Relaxed structures: Pm-3m Ni3Si(110) on Pm-3n Mo3Ge(100)

3 cells of Ni3Si(110) on 2 of Mo3Ge(100), with [1-10] along [010]; the film is strained by +0.9% and −4.9% in the plane and +2.4% along its normal. The learned potential PET-MAD placed the film on the substrate, for up to three pairs of terminations. DFT then relaxed up to 6 Å on each side of the interface, with the rest of the substrate held and the rest of the film rigid, and the same atoms of each slab alone.

The interface (10 Ge, 30 Mo, 45 Ni and 15 Si atoms), relaxed in r2SCAN+rVV10:
100
Lattice="4.9318 0 0 0 9.8635 0 0 0 38.4" pbc="T T F"
Ge 2.466 2.467 7.527
Ge 2.466 7.399 7.527
Mo 3.692 0.001 7.739
Mo 1.244 4.929 7.743
Mo 3.692 4.933 7.739
Mo 1.244 9.861 7.743
Mo 0.002 2.466 8.533
Mo 0.002 7.397 8.533
Ge 0.002 0.001 10.017
Mo 2.467 1.24 9.957
Mo 2.467 3.697 9.958
Ge 0.002 4.932 10.017
Mo 2.467 6.171 9.957
Mo 2.467 8.629 9.958
Mo 0 2.466 11.091
Mo 0 7.398 11.091
Mo 1.233 0 12.374
Mo 3.699 0 12.374
Ge 2.466 2.466 12.374
Mo 1.233 4.932 12.374
Mo 3.699 4.932 12.374
Ge 2.466 7.398 12.374
Mo 4.926 2.432 13.574
Mo 4.926 7.428 13.574
Mo 2.462 3.686 14.797
Ge 4.922 4.93 14.779
Mo 2.462 6.17 14.796
Mo 2.444 1.227 14.901
Mo 2.444 8.63 14.901
Ge 4.904 9.859 14.903
Mo 4.926 2.447 16.028
Mo 4.928 7.407 16.031
Mo 1.243 4.925 17.125
Mo 3.693 4.923 17.167
Ge 2.513 2.491 17.402
Ge 2.519 7.359 17.396
Mo 1.183 9.858 17.437
Mo 3.657 9.858 17.437
Mo 0.109 2.802 18.422
Mo 0.122 7.04 18.424
Ni 2.256 1.344 19.543
Ni 2.316 4.915 19.525
Ni 2.253 8.488 19.543
Ni 4.836 4.918 19.655
Ni 4.701 1.134 19.873
Ni 4.697 8.711 19.866
Ni 3.564 3.187 20.743
Ni 3.565 6.651 20.735
Si 1.106 6.628 20.848
Si 1.105 3.207 20.85
Si 1.139 9.846 21.211
Ni 3.355 9.848 21.3
Ni 2.282 4.919 22.071
Ni 4.726 4.921 22.115
Ni 2.257 1.795 22.238
Ni 2.26 8.034 22.24
Ni 4.734 1.681 22.263
Ni 4.737 8.147 22.259
Ni 1.027 3.346 23.473
Si 3.528 3.33 23.456
Ni 1.028 6.487 23.478
Si 3.529 6.502 23.462
Ni 1.096 9.847 23.487
Si 3.532 9.847 23.568
Ni 4.761 1.638 24.736
Ni 2.286 1.66 24.729
Ni 2.29 4.914 24.722
Ni 4.736 4.914 24.744
Ni 2.285 8.172 24.731
Ni 4.76 8.194 24.736
Si 1.05 3.271 25.988
Ni 3.515 3.271 25.988
Si 1.05 6.559 25.988
Ni 3.515 6.559 25.988
Si 1.05 9.847 25.988
Ni 3.515 9.847 25.988
Ni 2.286 1.627 27.232
Ni 4.745 1.627 27.23
Ni 2.286 4.915 27.232
Ni 4.745 4.915 27.23
Ni 2.286 8.203 27.232
Ni 4.745 8.203 27.23
Ni 1.049 3.272 28.455
Si 3.517 3.272 28.486
Ni 1.049 6.56 28.455
Si 3.517 6.56 28.486
Ni 1.049 9.848 28.455
Si 3.517 9.848 28.486
Ni 2.284 1.628 29.758
Ni 4.741 1.628 29.756
Ni 2.284 4.916 29.758
Ni 4.741 4.916 29.756
Ni 2.284 8.203 29.758
Ni 4.741 8.204 29.756
Si 1.047 3.272 30.828
Si 1.047 6.56 30.828
Si 1.047 9.848 30.828
Ni 3.515 3.272 30.971
Ni 3.515 6.56 30.971
Ni 3.515 9.848 30.971

The strained slab of Pm-3m Ni3Si(110) alone (45 Ni and 15 Si atoms), relaxed in r2SCAN+rVV10:
60
Lattice="4.9318 0 0 0 9.8635 0 0 0 25.6" pbc="T T F"
Ni 2.185 1.593 7.189
Ni 4.704 1.593 7.189
Ni 2.185 4.881 7.189
Ni 4.704 4.881 7.189
Ni 2.185 8.169 7.189
Ni 4.704 8.169 7.189
Si 0.978 3.237 8.31
Si 0.978 6.525 8.31
Si 0.978 9.813 8.31
Ni 3.444 3.237 8.362
Ni 3.444 6.525 8.362
Ni 3.444 9.813 8.362
Ni 2.215 1.593 9.638
Ni 4.673 1.593 9.637
Ni 2.215 4.881 9.638
Ni 4.673 4.881 9.637
Ni 2.215 8.169 9.638
Ni 4.673 8.169 9.637
Ni 0.978 3.237 10.865
Si 3.444 3.237 10.865
Ni 0.978 6.525 10.865
Si 3.444 6.525 10.865
Ni 0.978 9.812 10.865
Si 3.444 9.813 10.865
Ni 2.21 1.593 12.133
Ni 4.677 1.593 12.133
Ni 2.21 4.881 12.133
Ni 4.677 4.881 12.133
Ni 2.21 8.169 12.133
Ni 4.677 8.169 12.133
Si 0.978 3.237 13.379
Ni 3.444 3.237 13.379
Si 0.978 6.525 13.379
Ni 3.444 6.525 13.379
Si 0.978 9.812 13.379
Ni 3.444 9.812 13.379
Ni 2.215 1.593 14.623
Ni 4.673 1.593 14.621
Ni 2.215 4.881 14.623
Ni 4.673 4.881 14.621
Ni 2.215 8.168 14.623
Ni 4.673 8.168 14.621
Ni 0.978 3.237 15.846
Ni 0.978 6.525 15.846
Ni 0.978 9.813 15.846
Si 3.446 3.238 15.877
Si 3.446 6.526 15.877
Si 3.446 9.813 15.877
Ni 2.213 1.593 17.149
Ni 4.67 1.593 17.147
Ni 2.213 4.881 17.149
Ni 4.67 4.881 17.147
Ni 2.213 8.169 17.149
Ni 4.67 8.169 17.147
Si 0.975 3.238 18.219
Si 0.975 6.526 18.219
Si 0.975 9.813 18.219
Ni 3.444 3.238 18.362
Ni 3.444 6.526 18.362
Ni 3.444 9.813 18.362

The interface (10 Ge, 30 Mo, 45 Ni and 15 Si atoms), relaxed in r2SCAN+rVV10:
100
Lattice="4.9318 0 0 0 9.8635 0 0 0 38.4" pbc="T T F"
Ge 2.466 2.467 7.253
Ge 2.466 7.399 7.253
Mo 3.692 0.001 7.465
Mo 1.244 4.929 7.469
Mo 3.692 4.933 7.465
Mo 1.244 9.861 7.469
Mo 0.002 2.466 8.259
Mo 0.002 7.397 8.259
Ge 0.002 0.001 9.743
Mo 2.467 1.24 9.683
Mo 2.467 3.697 9.684
Ge 0.002 4.932 9.743
Mo 2.467 6.171 9.683
Mo 2.467 8.629 9.684
Mo 0 2.466 10.817
Mo 0 7.398 10.817
Mo 1.233 0 12.1
Mo 3.699 0 12.1
Ge 2.466 2.466 12.1
Mo 1.233 4.932 12.1
Mo 3.699 4.932 12.1
Ge 2.466 7.398 12.1
Mo 4.928 2.458 13.314
Mo 4.93 7.404 13.329
Mo 2.467 1.218 14.544
Mo 2.467 3.708 14.524
Ge 0 4.932 14.539
Ge 4.931 0 14.585
Mo 2.46 6.158 14.558
Mo 2.462 8.638 14.566
Mo 0.003 2.466 15.788
Mo 4.908 7.398 15.814
Ge 2.469 2.487 16.863
Mo 1.181 4.885 17
Mo 3.724 4.901 16.985
Ge 2.444 7.39 16.958
Mo 1.161 0.046 17.078
Mo 3.699 0.034 17.069
Mo 0.009 2.393 18.276
Mo 4.912 7.429 18.26
Ni 2.483 5.996 18.898
Ni 2.46 8.609 18.955
Ni 2.534 2.182 19.075
Ni 1.088 4.13 19.741
Ni 0.979 0.485 19.846
Si 3.551 4.165 19.784
Si 3.617 0.445 19.982
Ni 1.038 7.185 20.381
Si 3.555 7.21 20.461
Ni 4.606 2.384 20.954
Ni 2.112 2.337 21.38
Ni 2.319 5.442 21.412
Ni 4.772 5.429 21.397
Ni 2.294 8.939 21.426
Ni 4.777 8.902 21.447
Ni 3.562 0.754 22.537
Si 1.034 0.714 22.58
Ni 3.547 3.829 22.642
Si 1.027 3.87 22.652
Si 1.061 7.194 22.736
Ni 3.518 7.198 22.709
Ni 2.293 2.257 23.908
Ni 4.774 2.258 23.899
Ni 2.288 5.525 23.899
Ni 4.747 5.538 23.909
Ni 2.29 8.916 23.881
Ni 4.743 8.898 23.906
Ni 1.054 0.633 25.16
Si 3.52 0.633 25.16
Ni 1.054 3.921 25.16
Si 3.52 3.921 25.16
Ni 1.054 7.209 25.16
Si 3.52 7.209 25.16
Ni 2.288 2.277 26.398
Ni 4.756 2.277 26.403
Ni 2.288 5.565 26.398
Ni 4.756 5.565 26.403
Ni 2.288 8.853 26.398
Ni 4.756 8.853 26.403
Ni 3.531 0.634 27.645
Ni 3.531 3.922 27.645
Ni 3.531 7.209 27.645
Si 1.052 0.634 27.652
Si 1.052 3.922 27.652
Si 1.052 7.21 27.652
Ni 2.244 2.277 28.867
Ni 4.75 2.277 28.935
Ni 2.244 5.565 28.867
Ni 4.75 5.565 28.935
Ni 2.244 8.853 28.867
Ni 4.75 8.853 28.935
Si 3.599 0.634 30.057
Si 3.599 3.922 30.057
Si 3.599 7.21 30.057
Ni 1.052 0.635 30.21
Ni 1.052 3.923 30.21
Ni 1.052 7.21 30.21
Ni 2.65 2.279 31.199
Ni 2.65 5.567 31.199
Ni 2.65 8.855 31.199

The strained slab of Pm-3m Ni3Si(110) alone (45 Ni and 15 Si atoms), relaxed in r2SCAN+rVV10:
60
Lattice="4.9318 0 0 0 9.8635 0 0 0 25.6" pbc="T T F"
Ni 2.629 2.273 6.738
Ni 2.627 5.558 6.735
Ni 2.629 8.842 6.735
Ni 1.034 0.624 7.719
Ni 1.033 3.916 7.721
Ni 1.032 7.202 7.717
Si 3.571 0.624 7.884
Si 3.574 3.917 7.886
Si 3.574 7.2 7.885
Ni 4.732 2.268 8.988
Ni 4.735 5.559 8.994
Ni 4.734 8.845 8.992
Ni 2.224 2.269 9.068
Ni 2.227 5.561 9.067
Ni 2.226 8.842 9.067
Si 1.038 0.625 10.3
Ni 3.517 0.625 10.296
Si 1.038 3.913 10.3
Ni 3.517 3.913 10.295
Si 1.038 7.202 10.304
Ni 3.518 7.202 10.299
Ni 4.746 2.269 11.542
Ni 2.276 5.556 11.55
Ni 4.745 5.556 11.544
Ni 4.745 8.847 11.544
Ni 2.276 2.27 11.55
Ni 2.276 8.846 11.55
Ni 1.04 0.625 12.801
Si 3.506 0.625 12.801
Ni 1.04 3.913 12.801
Si 3.506 3.913 12.801
Ni 1.04 7.201 12.801
Si 3.506 7.201 12.801
Ni 2.274 2.269 14.04
Ni 4.742 2.269 14.044
Ni 2.274 5.557 14.04
Ni 4.742 5.557 14.044
Ni 2.274 8.845 14.04
Ni 4.742 8.845 14.044
Si 1.038 0.626 15.294
Ni 3.517 0.626 15.287
Si 1.038 3.914 15.294
Ni 3.517 3.914 15.287
Si 1.038 7.202 15.294
Ni 3.517 7.202 15.287
Ni 2.23 2.27 16.509
Ni 2.23 5.558 16.509
Ni 2.23 8.845 16.509
Ni 4.736 2.27 16.577
Ni 4.736 5.558 16.577
Ni 4.736 8.845 16.577
Si 3.585 0.627 17.699
Si 3.585 3.915 17.699
Si 3.585 7.202 17.699
Ni 1.038 0.627 17.852
Ni 1.038 3.915 17.852
Ni 1.038 7.203 17.852
Ni 2.636 2.272 18.841
Ni 2.636 5.56 18.841
Ni 2.636 8.848 18.841

The interface (10 Ge, 30 Mo, 45 Ni and 15 Si atoms), relaxed in r2SCAN+rVV10:
100
Lattice="4.9318 0 0 0 9.8635 0 0 0 38.4" pbc="T T F"
Mo 0.004 2.466 7.262
Mo 0.004 7.398 7.262
Ge 4.928 0.002 7.977
Ge 4.928 4.934 7.977
Mo 2.464 3.707 8.446
Mo 2.464 8.639 8.446
Mo 2.466 1.224 8.451
Mo 2.466 6.156 8.451
Mo 0.002 2.467 9.571
Mo 0.002 7.398 9.571
Mo 1.209 0.001 10.764
Mo 3.724 0 10.761
Ge 2.469 2.468 10.836
Mo 1.209 4.933 10.764
Mo 3.724 4.932 10.761
Ge 2.469 7.4 10.836
Mo 0.002 2.465 12.048
Mo 0.002 7.396 12.048
Ge 0 0 13.254
Mo 2.466 1.233 13.254
Mo 2.466 3.699 13.254
Ge 0 4.932 13.254
Mo 2.466 6.165 13.254
Mo 2.466 8.631 13.254
Mo 0 7.399 14.536
Mo 0.001 2.468 14.568
Ge 2.466 7.393 15.598
Mo 1.228 0.018 15.671
Mo 3.704 0.018 15.672
Mo 1.23 4.917 15.678
Mo 3.703 4.917 15.679
Ge 2.467 2.466 15.76
Mo 0.001 7.4 17.035
Mo 0.001 2.466 17.211
Mo 2.467 6.214 17.919
Mo 2.467 8.599 17.888
Ge 0.001 0.005 18.144
Mo 2.467 1.167 18.127
Mo 2.467 3.767 18.131
Ge 0.001 4.932 18.137
Ni 1.206 2.455 19.967
Ni 3.728 2.455 19.967
Ni 1.251 5.568 20.033
Ni 3.683 5.568 20.033
Ni 1.251 9.12 20.014
Ni 3.683 9.12 20.014
Si 2.467 7.347 20.989
Ni 0.002 7.356 21.147
Si 2.467 0.857 21.178
Si 2.467 4.002 21.219
Ni 0.001 0.816 21.317
Ni 0.001 4.04 21.363
Ni 1.25 2.414 22.528
Ni 3.684 2.414 22.528
Ni 1.249 5.771 22.479
Ni 3.686 5.771 22.479
Ni 1.249 8.955 22.466
Ni 3.686 8.955 22.466
Si 0.002 0.75 23.715
Ni 2.467 0.753 23.733
Si 0.002 4.095 23.727
Ni 2.467 4.093 23.729
Si 0.002 7.364 23.708
Ni 2.467 7.364 23.768
Ni 1.234 2.425 24.992
Ni 3.7 2.425 24.993
Ni 1.229 5.714 24.992
Ni 3.705 5.714 24.993
Ni 1.228 9.002 24.993
Ni 3.707 9.002 24.993
Ni 0.002 0.782 26.238
Si 2.467 0.782 26.238
Ni 0.002 4.07 26.238
Si 2.467 4.07 26.238
Ni 0.002 7.358 26.238
Si 2.467 7.358 26.238
Ni 1.231 2.426 27.481
Ni 3.704 2.426 27.482
Ni 1.231 5.714 27.481
Ni 3.704 5.714 27.482
Ni 1.231 9.002 27.481
Ni 3.704 9.002 27.482
Si 0.003 0.783 28.737
Ni 2.467 0.783 28.706
Si 0.003 4.071 28.737
Ni 2.467 4.071 28.706
Si 0.003 7.359 28.737
Ni 2.467 7.358 28.706
Ni 1.227 2.427 30.007
Ni 3.702 2.426 30.009
Ni 1.227 5.714 30.007
Ni 3.702 5.714 30.009
Ni 1.227 9.002 30.007
Ni 3.702 9.002 30.009
Si 2.465 0.783 31.078
Si 2.465 4.071 31.078
Si 2.465 7.359 31.078
Ni 0.001 0.783 31.222
Ni 0.001 4.071 31.222
Ni 0.001 7.359 31.222
